Relaxed crystal structures

Cs2KAsF6 (Fm-3m), relaxed in HSE06:
{"group": "Fm-3m", "cell": {"a": 9.318}, "sites": [["Cs", "8c", 0.25, 0.25, 0.25], ["K", "4a", 0, 0, 0], ["As", "4b", 0.5, 0.5, 0.5], ["F", "24e", 0.2791, 0, 0]]}

KTl2AlF6 (Fm-3m), relaxed in HSE06:
{"group": "Fm-3m", "cell": {"a": 8.763}, "sites": [["Tl", "8c", 0.25, 0.25, 0.25], ["K", "4a", 0, 0, 0], ["Al", "4b", 0.5, 0.5, 0.5], ["F", "24e", 0.2924, 0, 0]]}

KTl2GaF6 (Fm-3m), relaxed in HSE06:
{"group": "Fm-3m", "cell": {"a": 8.895}, "sites": [["Tl", "8c", 0.25, 0.25, 0.25], ["K", "4a", 0, 0, 0], ["Ga", "4b", 0.5, 0.5, 0.5], ["F", "24e", 0.2862, 0, 0]]}

Cs2KLuF6 (Fm-3m), relaxed in HSE06:
{"group": "Fm-3m", "cell": {"a": 9.464}, "sites": [["Cs", "8c", 0.25, 0.25, 0.25], ["K", "4a", 0, 0, 0], ["Lu", "4b", 0.5, 0.5, 0.5], ["F", "24e", 0.2741, 0, 0]]}

KTl2LuF6 (Fm-3m), relaxed in HSE06:
{"group": "Fm-3m", "cell": {"a": 9.329}, "sites": [["Tl", "8c", 0.25, 0.25, 0.25], ["K", "4a", 0, 0, 0], ["Lu", "4b", 0.5, 0.5, 0.5], ["F", "24e", 0.2718, 0, 0]]}

KTl3F6 (Fm-3m), relaxed in HSE06:
{"group": "Fm-3m", "cell": {"a": 9.344}, "sites": [["Tl", "8c", 0.25, 0.25, 0.25], ["K", "4a", 0, 0, 0], ["Tl", "4b", 0.5, 0.5, 0.5], ["F", "24e", 0.2696, 0, 0]]}

KTl3F6 (R-3), relaxed in HSE06:
{"group": "R-3", "cell": {"a": 6.707, "c": 15.613}, "sites": [["Tl", "3a", 0, 0, 0], ["K", "3b", 0, 0, 0.5], ["Tl", "6c", 0, 0, 0.2336], ["F", "18f", 0.2258, 0.2795, 0.0846]]}

KTl3F6 (R3), relaxed in HSE06:
{"group": "R3", "cell": {"a": 6.761, "c": 15.825}, "sites": [["Tl", "3a", 0, 0, 0], ["Tl", "3a", 0, 0, 0.5034], ["K", "3a", 0, 0, 0.2255], ["Tl", "3a", 0, 0, 0.7691], ["F", "9b", 0.2324, 0.2737, 0.0832], ["F", "9b", 0.7532, 0.7369, 0.9166]]}
